Relaxed surfaces of Nd2Ni2Sn (Immm)

Miller indices refer to the conventional cell with roughly a = 4.4 Å, b = 5.7 Å, c = 8.6 Å. A slab's termination, or an adsorbate's site, needn't be the most stable one. Unless it was free, the lattice is the bulk crystal's, which may come from another functional.

A (001) slab (4 Nd, 4 Ni and 2 Sn atoms), relaxed in RPBE:
10
Lattice="4.3768 0 0 0 5.8479 0 0 0 23.4474" pbc="T T F"
Nd 0 0 7.941
Ni 2.188 1.232 9.438
Ni 2.188 4.616 9.438
Sn 0 2.924 9.487
Nd 0 0 11.365
Nd 2.188 2.924 12.082
Sn 2.188 0 13.96
Ni 0 1.692 14.009
Ni 0 4.156 14.009
Nd 2.188 2.924 15.506

A (001) slab with H added as an adsorbate (1 H, 8 Nd, 8 Ni and 4 Sn atoms), relaxed in RPBE with the first 12 atoms held:
21
Lattice="4.3768 5.8479 0 -4.3768 5.8479 0 0 0 23.4474" pbc="T T F"
Nd 0 0 6.691
Nd 0 5.848 6.691
Sn 0 2.924 8.237
Ni -2.188 4.616 8.188
Ni 2.188 4.616 8.188
Ni -2.188 7.08 8.188
Ni 2.188 7.08 8.188
Sn 0 8.772 8.237
Nd 0 0 10.115
Nd 0 5.848 10.115
Nd -2.188 2.924 10.832
Nd 2.188 2.924 10.832
Ni 0 1.703 12.65
Sn -2.27 5.798 12.703
Sn 2.27 5.797 12.703
Ni 0 7.333 12.707
Ni 0 9.818 12.716
Ni 0 4.251 12.974
Nd -2.126 2.876 14.272
Nd 2.126 2.876 14.272
H 0 3.962 14.628

A (001) slab with H added as an adsorbate (1 H, 8 Nd, 8 Ni and 4 Sn atoms), relaxed in RPBE with the first 12 atoms held:
21
Lattice="4.3768 5.8479 0 -4.3768 5.8479 0 0 0 23.4474" pbc="T T F"
Nd 0 0 6.691
Nd 0 5.848 6.691
Sn 0 2.924 8.237
Ni -2.188 4.616 8.188
Ni 2.188 4.616 8.188
Ni -2.188 7.08 8.188
Ni 2.188 7.08 8.188
Sn 0 8.772 8.237
Nd 0 0 10.115
Nd 0 5.848 10.115
Nd -2.188 2.924 10.832
Nd 2.188 2.924 10.832
Ni 0 1.672 12.627
Ni 0 4.21 12.634
Sn -2.196 5.848 12.749
Sn 2.196 5.848 12.749
Ni 0 7.528 12.719
Ni 0 9.985 12.716
Nd -1.931 2.927 14.33
Nd 1.931 2.927 14.33
H 0 2.937 15.709

A (001) slab with H added as an adsorbate (1 H, 8 Nd, 8 Ni and 4 Sn atoms), relaxed in RPBE with the first 12 atoms held:
21
Lattice="4.3768 5.8479 0 -4.3768 5.8479 0 0 0 23.4474" pbc="T T F"
Nd 0 0 6.691
Nd 0 5.848 6.691
Sn 0 2.924 8.237
Ni -2.188 4.616 8.188
Ni 2.188 4.616 8.188
Ni -2.188 7.08 8.188
Ni 2.188 7.08 8.188
Sn 0 8.772 8.237
Nd 0 0 10.115
Nd 0 5.848 10.115
Nd -2.188 2.924 10.832
Nd 2.188 2.924 10.832
Ni -0.056 1.684 12.7
Ni -0.056 4.164 12.7
Sn 2.188 5.826 12.701
Sn -2.189 5.87 12.701
Ni 0.055 7.534 12.705
Ni 0.055 10.01 12.705
Nd -2.186 2.924 14.265
Nd 2.156 2.924 14.329
H 2.009 2.924 16.449

A (001) slab (8 Nd, 8 Ni and 4 Sn atoms), relaxed in RPBE with the first 12 atoms held:
20
Lattice="4.3768 5.8479 0 -4.3768 5.8479 0 0 0 23.4474" pbc="T T F"
Nd 0 0 6.691
Nd 0 5.848 6.691
Sn 0 2.924 8.237
Ni -2.188 4.616 8.188
Ni 2.188 4.616 8.188
Ni -2.188 7.08 8.188
Ni 2.188 7.08 8.188
Sn 0 8.772 8.237
Nd 0 0 10.115
Nd 0 5.848 10.115
Nd -2.188 2.924 10.832
Nd 2.188 2.924 10.832
Ni 0 1.87 12.72
Sn -2.293 5.847 12.714
Sn 2.293 5.847 12.714
Ni 0 9.828 12.723
Ni 0 4.34 12.781
Ni 0 7.356 12.782
Nd -2.187 8.769 14.248
Nd 2.187 8.769 14.248

A (001) slab with N added as an adsorbate (1 N, 8 Nd, 8 Ni and 4 Sn atoms), relaxed in RPBE with the first 12 atoms held:
21
Lattice="4.3768 5.8479 0 -4.3768 5.8479 0 0 0 23.4474" pbc="T T F"
Nd 0 0 6.691
Nd 0 5.848 6.691
Sn 0 2.924 8.237
Ni -2.188 4.616 8.188
Ni 2.188 4.616 8.188
Ni -2.188 7.08 8.188
Ni 2.188 7.08 8.188
Sn 0 8.772 8.237
Nd 0 0 10.115
Nd 0 5.848 10.115
Nd -2.188 2.924 10.832
Nd 2.188 2.924 10.832
Sn -2.188 5.848 12.736
Sn 2.188 5.848 12.736
Ni 0 7.507 12.662
Ni 0 10.037 12.662
Ni 0 1.268 12.947
Ni 0 4.581 12.947
N 0 2.925 13.795
Nd -2.159 8.772 14.353
Nd 2.159 8.772 14.353

A (001) slab (8 Nd, 8 Ni and 4 Sn atoms), relaxed in RPBE with the first 12 atoms held:
20
Lattice="4.3768 5.8479 0 -4.3768 5.8479 0 0 0 23.4474" pbc="T T F"
Nd 0 0 6.691
Nd 0 5.848 6.691
Sn 0 2.924 8.237
Ni -2.188 4.616 8.188
Ni 2.188 4.616 8.188
Ni -2.188 7.08 8.188
Ni 2.188 7.08 8.188
Sn 0 8.772 8.237
Nd 0 0 10.115
Nd 0 5.848 10.115
Nd -2.188 2.924 10.832
Nd 2.188 2.924 10.832
Sn -2.189 5.848 12.71
Sn 2.189 5.848 12.71
Ni 0 1.694 12.755
Ni 0 4.156 12.756
Ni 0 7.54 12.755
Ni 0 10.002 12.755
Nd -2.188 2.924 14.252
Nd 2.188 2.924 14.252
